Relaxed structures: Ba2AuO2I

In Ba2AuO2I, every Ba atom was replaced by Ca, Sr or Pb. Each began in the structure of Ba2AuO2I, and the atoms and the lattice relaxed within its symmetry.

Ba2AuO2I (R-3m), relaxed in PBEsol (VASP):
{"group": "R-3m", "cell": {"a": 4.327, "c": 30.836}, "sites": [["Au", "3a", 0, 0, 0], ["Ba", "6c", 0, 0, 0.2504], ["I", "3b", 0, 0, 0.5], ["O", "6c", 0, 0, 0.0646]]}

Ba2AuO2I (R-3m), relaxed in LDA (SIESTA):
{"group": "R-3m", "cell": {"a": 4.288, "c": 30.544}, "sites": [["Au", "3a", 0, 0, 0], ["Ba", "6c", 0, 0, 0.25], ["I", "3b", 0, 0, 0.5], ["O", "6c", 0, 0, 0.0651]]}

Ca2AuO2I (R-3m), relaxed in PBEsol (VASP):
{"group": "R-3m", "cell": {"a": 3.843, "c": 29.454}, "sites": [["Au", "3a", 0, 0, 0], ["Ca", "6c", 0, 0, 0.2485], ["I", "3b", 0, 0, 0.5], ["O", "6c", 0, 0, 0.068]]}

Pb2AuO2I (R-3m), relaxed in PBEsol (VASP):
{"group": "R-3m", "cell": {"a": 3.998, "c": 31.345}, "sites": [["Au", "3a", 0, 0, 0], ["I", "3b", 0, 0, 0.5], ["O", "6c", 0, 0, 0.0637], ["Pb", "6c", 0, 0, 0.2467]]}

Pb2AuO2I (R-3m), relaxed in LDA (SIESTA):
{"group": "R-3m", "cell": {"a": 3.984, "c": 31.08}, "sites": [["Au", "3a", 0, 0, 0], ["I", "3b", 0, 0, 0.5], ["O", "6c", 0, 0, 0.0642], ["Pb", "6c", 0, 0, 0.2465]]}

Sr2AuO2I (R-3m), held on the lattice of Ba2AuO2I, relaxed in r2SCAN (VASP):
{"group": "R-3m", "cell": {"a": 4.379, "c": 31.241}, "sites": [["Au", "3a", 0, 0, 0], ["I", "3b", 0, 0, 0.5], ["O", "6c", 0, 0, 0.0648], ["Sr", "6c", 0, 0, 0.2522]]}

Sr2AuO2I (R-3m), held on the lattice of Ba2AuO2I, relaxed in PBEsol (VASP):
{"group": "R-3m", "cell": {"a": 4.327, "c": 30.836}, "sites": [["Au", "3a", 0, 0, 0], ["I", "3b", 0, 0, 0.5], ["O", "6c", 0, 0, 0.0652], ["Sr", "6c", 0, 0, 0.2519]]}
